Relaxed structures from a DFT study of Mn at the coincidence interface of Ru(0001) with Ti-terminated TiN(111)

They can include metastable forms and reference structures, such as a clean host or a free molecule. Learned potentials proposed many of the starting structures, and made any amorphous part.

A periodic cell (MnN39Ru95Ti52, net moment 2.3 μB), relaxed in r2SCAN with the first 42 atoms held:
187
Lattice="10.8172 0 0 -5.4086 9.368 0 5.4086 -3.1227 22.3658" pbc="T T T"
N 11.245 -1.65 18.346
N 12.058 1.209 18.323
N 4.123 1.935 18.346
N 9.988 3.342 18.346
N 8.332 -2.351 18.398
N 14.12 -0.964 18.357
N 6.186 -0.238 18.398
N 9.146 0.509 18.357
N 7.038 2.648 18.37
N 2.091 4.081 18.357
N 4.997 4.837 18.37
N 7.913 5.509 18.37
N 0.021 6.216 18.398
Ti 4.906 -1.505 19.528
Ti 7.875 -0.608 19.528
Ti 10.822 0.037 19.503
Ti 2.873 0.724 19.503
Ti 5.772 1.468 19.542
Ti 11.661 2.865 19.503
Ti 6.649 4.332 19.535
Ti 9.567 5.004 19.542
Ti 1.758 5.74 19.528
Ti 4.608 6.523 19.542
Ti 12.869 -2.195 19.551
Ti 8.705 2.208 19.551
Ti 3.782 3.613 19.551
Ru 5.323 3.512 21.736
Ru 8.022 3.593 21.736
Ru 6.603 5.89 21.736
Ru 10.685 -1.152 21.754
Ru 13.416 -1.059 21.762
Ru 3.972 1.2 21.754
Ru 6.758 1.179 21.762
Ru 9.415 1.167 21.762
Ru 12.058 1.209 21.77
Ru 2.526 3.518 21.762
Ru 10.7 3.578 21.754
Ru 3.865 5.813 21.762
Ru 9.325 6.002 21.762
Ru 8.022 -1.197 21.864
Ru 5.342 -1.083 21.864
Ru 1.175 5.907 21.864
Ru 5.276 0.406 1.539
Ru 7.973 0.438 1.534
Ru 3.949 2.762 1.548
Ru 6.638 2.765 1.524
Ru -0.085 5.107 1.53
Ru 2.61 5.131 1.533
Ru 5.296 5.124 1.521
Ru 8.008 5.105 1.528
Ru -1.461 7.428 1.533
Ru 1.237 7.453 1.503
Ru 3.933 7.481 1.532
Ru 2.587 0.399 1.586
Ru 10.682 0.445 1.591
Ru 1.265 2.781 1.584
Ru 9.353 2.779 1.552
Ru 6.636 7.453 1.552
Ru 6.637 -0.361 3.642
Ru 9.329 -0.352 3.648
Ru 5.298 1.977 3.642
Ru -1.462 4.343 3.643
Ru 3.946 4.334 3.646
Ru 6.644 4.333 3.639
Ru -2.82 6.664 3.647
Ru -0.108 6.67 3.648
Ru 2.586 6.679 3.647
Ru 5.28 6.672 3.647
Ru 1.225 -0.362 3.675
Ru 3.949 -0.373 3.657
Ru -0.117 2 3.668
Ru 2.601 1.985 3.672
Ru 7.99 1.992 3.66
Ru 1.25 4.348 3.656
Ru 2.589 0.416 5.793
Ru 5.298 0.428 5.827
Ru 7.986 0.437 5.8
Ru 10.681 0.434 5.798
Ru 1.243 2.777 5.794
Ru 3.961 2.765 5.814
Ru 6.648 2.774 5.797
Ru 9.337 2.788 5.794
Ru -0.122 5.117 5.823
Ru 2.597 5.112 5.819
Ru 5.295 5.105 5.821
Ru 7.986 5.11 5.824
Ru -1.476 7.442 5.818
Ru 6.628 7.436 5.811
Ru 1.233 7.454 5.822
Ru 3.933 7.45 5.82
Ru 3.931 -0.364 7.914
Ru 12.022 -0.363 7.88
Ru 6.648 -0.347 7.944
Ru 9.336 -0.343 7.916
Ru 2.609 1.972 7.878
Ru 5.32 1.981 7.938
Ru 10.697 2.014 7.882
Ru 1.246 4.331 7.915
Ru 3.946 4.305 7.932
Ru 9.335 4.355 7.941
Ru -0.128 6.68 7.943
Ru 2.584 6.66 7.942
Ru 5.27 6.653 7.935
Ru 7.965 6.68 7.934
Mn 8.021 2.008 7.956
Ru 6.646 4.327 7.964
Ru 2.535 0.379 9.969
Ru 10.674 0.493 9.965
Ru 1.299 2.753 9.963
Ru 5.277 0.354 10.066
Ru 8.004 0.456 10.107
Ru 3.965 2.663 10.067
Ru 6.707 2.768 10.118
Ru 9.444 2.867 10.11
Ru 2.591 5.083 10.08
Ru 5.271 5.075 10.092
Ru -0.047 5.15 10.067
Ru 7.97 5.153 10.092
Ru -1.498 7.468 10.08
Ru 1.23 7.454 10.059
Ru 3.879 7.491 10.064
Ru 6.532 7.488 10.07
Ti 5.02 -1.43 12.329
Ti 7.893 -0.733 12.315
Ti 10.837 -0.093 12.303
Ti 2.989 0.798 12.304
Ti 5.844 1.49 12.285
Ti 8.696 2.142 12.292
Ti 0.729 2.925 12.305
Ti 3.734 3.66 12.29
Ti 6.652 4.328 12.294
Ti 9.52 5.052 12.284
Ti 1.64 5.801 12.328
Ti 4.596 6.457 12.282
Ti 7.528 7.196 12.29
N 12.524 -0.467 13.434
N 10.38 1.648 13.438
N 2.464 2.447 13.434
N 9.565 -1.212 13.474
N 4.593 0.258 13.477
N 7.466 0.944 13.494
N 5.388 3.153 13.463
N 8.303 3.827 13.467
N 0.392 4.583 13.476
N 3.313 5.322 13.486
N 6.262 6.014 13.462
N -1.64 6.729 13.488
N 1.245 7.457 13.51
Ti 12.062 1.209 14.635
Ti 11.24 -1.674 14.67
Ti 3.329 -0.952 14.665
Ti 6.225 -0.238 14.681
Ti 9.147 0.481 14.667
Ti 4.15 1.941 14.671
Ti 7.049 2.641 14.678
Ti 9.973 3.362 14.673
Ti 2.072 4.097 14.665
Ti 4.987 4.83 14.676
Ti 7.914 5.526 14.675
Ti 0.001 6.243 14.682
Ti 2.91 6.985 14.68
N 12.902 -2.158 15.911
N 4.987 -1.437 15.935
N 7.895 -0.711 15.935
N 10.816 0.006 15.898
N 2.906 0.732 15.898
N 5.807 1.453 15.923
N 8.722 2.162 15.911
N 11.641 2.888 15.897
N 3.736 3.622 15.91
N 6.65 4.332 15.917
N 9.565 5.041 15.923
N 1.661 5.775 15.935
N 4.58 6.502 15.922
Ti 6.651 -1.914 17.197
Ti 9.564 -1.189 17.168
Ti 12.485 -0.47 17.151
Ti 4.564 0.248 17.168
Ti 7.471 0.97 17.161
Ti 10.392 1.678 17.152
Ti 2.482 2.418 17.152
Ti 5.385 3.139 17.158
Ti 8.315 3.833 17.155
Ti 0.413 4.568 17.169
Ti 3.329 5.301 17.162
Ti 6.25 6.022 17.156
Ti 9.151 6.723 17.162

A periodic cell (MnN39Ru95Ti52, net moment 1.7 μB), relaxed in r2SCAN with the first 42 atoms held:
187
Lattice="10.8172 0 0 -5.4086 9.368 0 5.4086 -3.1227 22.3658" pbc="T T T"
N 11.245 -1.65 18.346
N 12.058 1.209 18.323
N 4.123 1.935 18.346
N 9.988 3.342 18.346
N 8.332 -2.351 18.398
N 14.12 -0.964 18.357
N 6.186 -0.238 18.398
N 9.146 0.509 18.357
N 7.038 2.648 18.37
N 2.091 4.081 18.357
N 4.997 4.837 18.37
N 7.913 5.509 18.37
N 0.021 6.216 18.398
Ti 4.906 -1.505 19.528
Ti 7.875 -0.608 19.528
Ti 10.822 0.037 19.503
Ti 2.873 0.724 19.503
Ti 5.772 1.468 19.542
Ti 11.661 2.865 19.503
Ti 6.649 4.332 19.535
Ti 9.567 5.004 19.542
Ti 1.758 5.74 19.528
Ti 4.608 6.523 19.542
Ti 12.869 -2.195 19.551
Ti 8.705 2.208 19.551
Ti 3.782 3.613 19.551
Ru 5.323 3.512 21.736
Ru 8.022 3.593 21.736
Ru 6.603 5.89 21.736
Ru 10.685 -1.152 21.754
Ru 13.416 -1.059 21.762
Ru 3.972 1.2 21.754
Ru 6.758 1.179 21.762
Ru 9.415 1.167 21.762
Ru 12.058 1.209 21.77
Ru 2.526 3.518 21.762
Ru 10.7 3.578 21.754
Ru 3.865 5.813 21.762
Ru 9.325 6.002 21.762
Ru 8.022 -1.197 21.864
Ru 5.342 -1.083 21.864
Ru 1.175 5.907 21.864
Ru 5.276 0.406 1.532
Ru 7.974 0.437 1.53
Ru 6.637 2.768 1.524
Ru -0.084 5.108 1.531
Ru 2.611 5.133 1.53
Ru 5.298 5.124 1.524
Ru 8.007 5.105 1.525
Ru -1.46 7.428 1.53
Ru 1.238 7.455 1.505
Ru 3.933 7.483 1.533
Ru 2.587 0.402 1.586
Ru 10.683 0.447 1.586
Ru 1.264 2.782 1.586
Ru 3.95 2.763 1.553
Ru 9.356 2.782 1.555
Ru 6.636 7.454 1.555
Ru 6.641 -0.358 3.648
Ru 5.299 1.979 3.643
Ru 7.994 1.993 3.641
Ru -1.46 4.342 3.644
Ru 3.947 4.335 3.641
Ru -2.819 6.669 3.642
Ru -0.107 6.673 3.648
Ru 2.587 6.682 3.647
Ru 5.282 6.676 3.644
Ru 1.228 -0.361 3.674
Ru 3.95 -0.373 3.654
Ru 9.328 -0.348 3.653
Ru -0.119 2.003 3.674
Ru 2.604 1.987 3.673
Ru 6.645 4.332 3.656
Ru 1.251 4.35 3.654
Ru 2.59 0.417 5.793
Ru 5.296 0.428 5.823
Ru 7.989 0.442 5.821
Ru 10.687 0.435 5.793
Ru 1.246 2.781 5.791
Ru 3.964 2.772 5.816
Ru 6.649 2.78 5.802
Ru 9.337 2.794 5.816
Ru -0.117 5.12 5.821
Ru 2.6 5.115 5.82
Ru 5.295 5.107 5.802
Ru 7.988 5.115 5.803
Ru -1.476 7.445 5.821
Ru 6.631 7.436 5.816
Ru 1.236 7.457 5.823
Ru 3.935 7.454 5.822
Ru 3.931 -0.362 7.914
Ru 12.024 -0.361 7.881
Ru 6.651 -0.347 7.944
Ru 9.339 -0.34 7.916
Ru 2.608 1.975 7.879
Ru 5.315 1.989 7.935
Ru 8.011 2.019 7.937
Ru 10.703 2.02 7.88
Ru 1.248 4.335 7.912
Ru 3.954 4.308 7.935
Ru 9.339 4.358 7.935
Ru -0.125 6.683 7.942
Ru 2.585 6.666 7.943
Ru 5.275 6.656 7.936
Ru 7.963 6.677 7.938
Mn 6.644 4.334 7.976
Ru 2.537 0.384 9.968
Ru 10.675 0.497 9.97
Ru 1.297 2.761 9.965
Ru 5.276 0.352 10.068
Ru 8.011 0.448 10.072
Ru 3.963 2.663 10.066
Ru 6.683 2.779 10.119
Ru 9.429 2.854 10.068
Ru -0.044 5.145 10.067
Ru 2.59 5.089 10.071
Ru 5.274 5.074 10.117
Ru 7.969 5.15 10.117
Ru -1.497 7.468 10.072
Ru 1.234 7.458 10.066
Ru 3.873 7.507 10.069
Ru 6.532 7.489 10.068
Ti 5.018 -1.428 12.327
Ti 7.892 -0.745 12.328
Ti 10.835 -0.099 12.305
Ti 2.989 0.796 12.304
Ti 5.848 1.496 12.274
Ti 8.696 2.139 12.293
Ti 0.728 2.921 12.306
Ti 3.736 3.658 12.294
Ti 6.653 4.332 12.301
Ti 9.511 5.05 12.276
Ti 1.638 5.795 12.327
Ti 4.6 6.446 12.275
Ti 7.527 7.196 12.293
N 12.522 -0.468 13.435
N 10.379 1.645 13.435
N 2.464 2.444 13.434
N 9.563 -1.216 13.475
N 4.591 0.257 13.476
N 7.466 0.945 13.486
N 5.389 3.152 13.467
N 8.303 3.826 13.467
N 0.392 4.581 13.475
N 3.312 5.319 13.485
N 6.261 6.013 13.467
N -1.641 6.728 13.486
N 1.243 7.454 13.508
Ti 12.06 1.208 14.634
Ti 11.237 -1.676 14.67
Ti 3.328 -0.955 14.665
Ti 6.225 -0.236 14.679
Ti 9.146 0.484 14.665
Ti 4.15 1.938 14.67
Ti 7.051 2.638 14.678
Ti 9.973 3.361 14.67
Ti 2.072 4.094 14.664
Ti 4.984 4.83 14.678
Ti 7.916 5.524 14.677
Ti 0.001 6.244 14.679
Ti 2.91 6.983 14.68
N 12.902 -2.158 15.911
N 4.987 -1.438 15.935
N 7.895 -0.712 15.934
N 10.815 0.005 15.898
N 2.906 0.732 15.898
N 5.808 1.452 15.922
N 8.722 2.161 15.911
N 11.64 2.887 15.897
N 3.736 3.621 15.911
N 6.651 4.331 15.917
N 9.566 5.041 15.922
N 1.661 5.774 15.935
N 4.579 6.5 15.923
Ti 6.65 -1.914 17.198
Ti 9.564 -1.19 17.166
Ti 12.485 -0.47 17.151
Ti 4.564 0.247 17.167
Ti 7.471 0.969 17.162
Ti 10.392 1.678 17.151
Ti 2.482 2.418 17.152
Ti 5.386 3.139 17.157
Ti 8.315 3.831 17.156
Ti 0.412 4.568 17.167
Ti 3.329 5.302 17.162
Ti 6.251 6.022 17.157
Ti 9.151 6.722 17.163

A periodic cell (MnN39Ru95Ti52, net moment 2.5 μB), relaxed in r2SCAN with the first 42 atoms held:
187
Lattice="10.8172 0 0 -5.4086 9.368 0 5.4086 -3.1227 22.3658" pbc="T T T"
N 11.245 -1.65 18.346
N 12.058 1.209 18.323
N 4.123 1.935 18.346
N 9.988 3.342 18.346
N 8.332 -2.351 18.398
N 14.12 -0.964 18.357
N 6.186 -0.238 18.398
N 9.146 0.509 18.357
N 7.038 2.648 18.37
N 2.091 4.081 18.357
N 4.997 4.837 18.37
N 7.913 5.509 18.37
N 0.021 6.216 18.398
Ti 4.906 -1.505 19.528
Ti 7.875 -0.608 19.528
Ti 10.822 0.037 19.503
Ti 2.873 0.724 19.503
Ti 5.772 1.468 19.542
Ti 11.661 2.865 19.503
Ti 6.649 4.332 19.535
Ti 9.567 5.004 19.542
Ti 1.758 5.74 19.528
Ti 4.608 6.523 19.542
Ti 12.869 -2.195 19.551
Ti 8.705 2.208 19.551
Ti 3.782 3.613 19.551
Ru 5.323 3.512 21.736
Ru 8.022 3.593 21.736
Ru 6.603 5.89 21.736
Ru 10.685 -1.152 21.754
Ru 13.416 -1.059 21.762
Ru 3.972 1.2 21.754
Ru 6.758 1.179 21.762
Ru 9.415 1.167 21.762
Ru 12.058 1.209 21.77
Ru 2.526 3.518 21.762
Ru 10.7 3.578 21.754
Ru 3.865 5.813 21.762
Ru 9.325 6.002 21.762
Ru 8.022 -1.197 21.864
Ru 5.342 -1.083 21.864
Ru 1.175 5.907 21.864
Ru 5.275 0.407 1.532
Ru 7.973 0.437 1.54
Ru 3.95 2.763 1.55
Ru 6.636 2.765 1.521
Ru 9.355 2.782 1.549
Ru -0.086 5.107 1.533
Ru 2.61 5.133 1.532
Ru 5.295 5.125 1.522
Ru 8.007 5.106 1.522
Ru -1.462 7.428 1.531
Ru 1.238 7.455 1.503
Ru 3.932 7.482 1.532
Ru 6.635 7.453 1.55
Ru 2.586 0.401 1.585
Ru 10.681 0.446 1.585
Ru 1.264 2.782 1.586
Ru 6.638 -0.359 3.644
Ru 5.298 1.979 3.648
Ru 7.99 1.996 3.644
Ru -1.463 4.343 3.644
Ru 3.946 4.335 3.646
Ru 6.642 4.333 3.642
Ru -2.822 6.667 3.645
Ru -0.11 6.671 3.644
Ru 5.281 6.673 3.646
Ru 1.226 -0.36 3.672
Ru 3.946 -0.372 3.653
Ru 9.327 -0.35 3.651
Ru -0.12 2.003 3.675
Ru 2.601 1.986 3.674
Ru 1.249 4.349 3.656
Ru 2.585 6.68 3.651
Ru 2.587 0.417 5.795
Ru 5.292 0.429 5.814
Ru 7.986 0.44 5.821
Ru 10.685 0.438 5.79
Ru 1.24 2.778 5.796
Ru 3.961 2.767 5.816
Ru 6.642 2.778 5.81
Ru 9.343 2.793 5.801
Ru -0.121 5.121 5.819
Ru 2.597 5.117 5.821
Ru 5.292 5.106 5.821
Ru 7.984 5.115 5.819
Ru -1.479 7.445 5.818
Ru 3.93 7.45 5.813
Ru 6.626 7.441 5.814
Ru 1.233 7.452 5.809
Ru 3.928 -0.363 7.912
Ru 6.648 -0.355 7.922
Ru 12.018 -0.361 7.882
Ru 9.334 -0.346 7.902
Ru 2.606 1.973 7.881
Ru 5.32 1.976 7.944
Ru 8.015 2.015 7.923
Ru 10.694 2.018 7.894
Ru 1.244 4.334 7.91
Ru 3.947 4.305 7.931
Ru 9.338 4.359 7.93
Ru -0.132 6.682 7.938
Ru 5.265 6.658 7.934
Ru 7.959 6.681 7.936
Ru 6.639 4.33 7.956
Ru 2.58 6.667 7.955
Ru 2.533 0.38 9.967
Mn 7.994 0.495 10.01
Ru 10.661 0.498 9.99
Ru 1.297 2.761 9.966
Ru 5.273 0.347 10.078
Ru 3.967 2.657 10.072
Ru 6.681 2.779 10.102
Ru 9.441 2.879 10.076
Ru 2.589 5.081 10.073
Ru 5.267 5.075 10.097
Ru -0.049 5.151 10.065
Ru 7.967 5.15 10.094
Ru 1.222 7.446 10.062
Ru -1.502 7.463 10.077
Ru 3.858 7.499 10.091
Ru 6.516 7.493 10.075
Ti 5.019 -1.427 12.331
Ti 7.898 -0.768 12.344
Ti 10.839 -0.101 12.309
Ti 2.989 0.796 12.304
Ti 5.837 1.496 12.279
Ti 8.701 2.148 12.295
Ti 0.73 2.92 12.306
Ti 3.738 3.658 12.294
Ti 6.655 4.336 12.302
Ti 9.523 5.055 12.284
Ti 1.643 5.795 12.328
Ti 4.602 6.452 12.284
Ti 7.53 7.197 12.291
N 12.526 -0.469 13.44
N 10.382 1.644 13.439
N 2.465 2.444 13.436
N 9.566 -1.218 13.481
N 4.592 0.258 13.48
N 7.466 0.942 13.475
N 5.39 3.154 13.466
N 8.307 3.827 13.465
N 0.394 4.581 13.476
N 3.315 5.318 13.489
N 6.267 6.014 13.467
N -1.639 6.728 13.49
N 1.249 7.456 13.509
Ti 12.062 1.208 14.637
Ti 11.239 -1.678 14.674
Ti 3.33 -0.955 14.667
Ti 6.23 -0.232 14.679
Ti 9.145 0.485 14.665
Ti 4.15 1.939 14.672
Ti 7.054 2.634 14.67
Ti 9.974 3.362 14.672
Ti 2.072 4.093 14.666
Ti 4.989 4.829 14.68
Ti 7.918 5.524 14.678
Ti 0.006 6.245 14.681
Ti 2.91 6.98 14.688
N 12.904 -2.159 15.912
N 4.989 -1.437 15.935
N 7.896 -0.711 15.935
N 10.815 0.006 15.899
N 2.907 0.732 15.899
N 5.809 1.453 15.922
N 8.722 2.161 15.91
N 11.642 2.887 15.898
N 3.737 3.621 15.911
N 6.653 4.33 15.916
N 9.567 5.041 15.923
N 1.662 5.774 15.937
N 4.581 6.499 15.925
Ti 6.65 -1.913 17.199
Ti 9.564 -1.188 17.168
Ti 12.486 -0.47 17.152
Ti 4.564 0.247 17.168
Ti 7.471 0.97 17.163
Ti 10.392 1.678 17.151
Ti 2.482 2.418 17.153
Ti 5.386 3.139 17.157
Ti 8.314 3.831 17.155
Ti 0.413 4.568 17.168
Ti 3.33 5.301 17.163
Ti 6.25 6.023 17.159
Ti 9.152 6.721 17.163

A periodic cell (MnN39Ru95Ti52, net moment 2.2 μB), relaxed in r2SCAN with the first 42 atoms held:
187
Lattice="10.8172 0 0 -5.4086 9.368 0 5.4086 -3.1227 22.3658" pbc="T T T"
N 11.245 -1.65 18.346
N 12.058 1.209 18.323
N 4.123 1.935 18.346
N 9.988 3.342 18.346
N 8.332 -2.351 18.398
N 14.12 -0.964 18.357
N 6.186 -0.238 18.398
N 9.146 0.509 18.357
N 7.038 2.648 18.37
N 2.091 4.081 18.357
N 4.997 4.837 18.37
N 7.913 5.509 18.37
N 0.021 6.216 18.398
Ti 4.906 -1.505 19.528
Ti 7.875 -0.608 19.528
Ti 10.822 0.037 19.503
Ti 2.873 0.724 19.503
Ti 5.772 1.468 19.542
Ti 11.661 2.865 19.503
Ti 6.649 4.332 19.535
Ti 9.567 5.004 19.542
Ti 1.758 5.74 19.528
Ti 4.608 6.523 19.542
Ti 12.869 -2.195 19.551
Ti 8.705 2.208 19.551
Ti 3.782 3.613 19.551
Ru 5.323 3.512 21.736
Ru 8.022 3.593 21.736
Ru 6.603 5.89 21.736
Ru 10.685 -1.152 21.754
Ru 13.416 -1.059 21.762
Ru 3.972 1.2 21.754
Ru 6.758 1.179 21.762
Ru 9.415 1.167 21.762
Ru 12.058 1.209 21.77
Ru 2.526 3.518 21.762
Ru 10.7 3.578 21.754
Ru 3.865 5.813 21.762
Ru 9.325 6.002 21.762
Ru 8.022 -1.197 21.864
Ru 5.342 -1.083 21.864
Ru 1.175 5.907 21.864
Ru 5.277 0.406 1.532
Ru 7.975 0.437 1.53
Ru 3.951 2.762 1.55
Ru 6.638 2.767 1.521
Ru -0.083 5.107 1.531
Ru 2.612 5.131 1.53
Ru 5.297 5.125 1.521
Ru 8.009 5.105 1.522
Ru -1.46 7.428 1.53
Ru 1.239 7.455 1.514
Ru 3.934 7.483 1.533
Ru 2.589 0.4 1.585
Ru 10.681 0.446 1.586
Ru 1.265 2.783 1.586
Ru 9.357 2.782 1.551
Ru 6.636 7.453 1.551
Ru 6.642 -0.357 3.645
Ru 5.3 1.981 3.644
Ru 7.993 1.995 3.643
Ru -1.461 4.341 3.645
Ru 3.95 4.334 3.643
Ru 6.646 4.332 3.642
Ru -2.82 6.667 3.644
Ru -0.107 6.673 3.645
Ru 2.589 6.681 3.644
Ru 5.284 6.674 3.645
Ru 1.229 -0.36 3.674
Ru 3.95 -0.373 3.659
Ru 9.33 -0.348 3.658
Ru -0.117 2.002 3.673
Ru 2.602 1.986 3.673
Ru 1.252 4.349 3.659
Ru 2.594 0.416 5.798
Ru 5.297 0.426 5.813
Ru 7.995 0.442 5.811
Ru 10.687 0.432 5.798
Ru 1.245 2.783 5.796
Ru 3.963 2.768 5.811
Ru 6.65 2.778 5.819
Ru 9.341 2.793 5.811
Ru -0.114 5.12 5.813
Ru 2.6 5.11 5.809
Ru 5.295 5.107 5.819
Ru 7.99 5.116 5.818
Ru -1.477 7.449 5.81
Ru 6.631 7.438 5.811
Ru 1.237 7.456 5.826
Ru 3.935 7.455 5.813
Ru 3.939 -0.366 7.928
Ru 12.027 -0.363 7.88
Ru 6.657 -0.349 7.934
Ru 9.336 -0.344 7.929
Ru 2.61 1.975 7.878
Ru 5.319 1.981 7.929
Ru 8.016 2.014 7.929
Ru 10.703 2.019 7.879
Ru 1.249 4.34 7.926
Ru 3.95 4.305 7.928
Ru 9.344 4.363 7.928
Ru -0.126 6.687 7.933
Ru 2.583 6.661 7.933
Ru 5.269 6.656 7.929
Ru 7.966 6.681 7.931
Ru 6.645 4.333 7.961
Ru 2.535 0.384 9.968
Ru 10.68 0.499 9.969
Ru 1.298 2.755 9.965
Mn 1.235 7.455 10.028
Ru 5.286 0.357 10.077
Ru 8.025 0.466 10.084
Ru 3.972 2.655 10.07
Ru 6.688 2.771 10.094
Ru 9.433 2.861 10.072
Ru -0.052 5.148 10.076
Ru 2.601 5.066 10.084
Ru 5.266 5.075 10.092
Ru 7.975 5.154 10.093
Ru -1.519 7.469 10.085
Ru 3.877 7.495 10.076
Ru 6.524 7.485 10.072
Ti 5.007 -1.431 12.33
Ti 7.894 -0.735 12.33
Ti 10.835 -0.097 12.305
Ti 2.988 0.797 12.304
Ti 5.845 1.485 12.283
Ti 8.695 2.144 12.293
Ti 0.728 2.923 12.305
Ti 3.739 3.656 12.294
Ti 6.653 4.332 12.298
Ti 9.521 5.054 12.284
Ti 1.646 5.789 12.33
Ti 4.593 6.454 12.284
Ti 7.523 7.194 12.294
N 12.521 -0.468 13.436
N 10.379 1.646 13.435
N 2.464 2.445 13.435
N 9.564 -1.213 13.478
N 4.589 0.257 13.479
N 7.467 0.946 13.491
N 5.39 3.152 13.466
N 8.303 3.827 13.466
N 0.393 4.581 13.478
N 3.312 5.318 13.491
N 6.261 6.012 13.465
N -1.643 6.729 13.491
N 1.243 7.454 13.503
Ti 12.06 1.208 14.634
Ti 11.239 -1.675 14.674
Ti 3.325 -0.953 14.669
Ti 6.226 -0.24 14.678
Ti 9.148 0.485 14.669
Ti 4.149 1.94 14.673
Ti 7.051 2.641 14.68
Ti 9.972 3.36 14.673
Ti 2.072 4.093 14.668
Ti 4.987 4.829 14.68
Ti 7.913 5.523 14.679
Ti 0.005 6.247 14.678
Ti 2.905 6.985 14.679
N 12.902 -2.159 15.912
N 4.987 -1.438 15.935
N 7.894 -0.712 15.935
N 10.815 0.006 15.898
N 2.905 0.732 15.899
N 5.807 1.451 15.922
N 8.721 2.162 15.911
N 11.64 2.887 15.898
N 3.736 3.622 15.912
N 6.65 4.331 15.918
N 9.566 5.041 15.922
N 1.661 5.775 15.935
N 4.578 6.501 15.923
Ti 6.65 -1.914 17.198
Ti 9.563 -1.189 17.168
Ti 12.485 -0.47 17.151
Ti 4.564 0.247 17.168
Ti 7.471 0.97 17.162
Ti 10.391 1.678 17.151
Ti 2.482 2.418 17.152
Ti 5.385 3.139 17.158
Ti 8.315 3.831 17.157
Ti 0.412 4.568 17.169
Ti 3.329 5.302 17.162
Ti 6.25 6.023 17.157
Ti 9.151 6.722 17.163
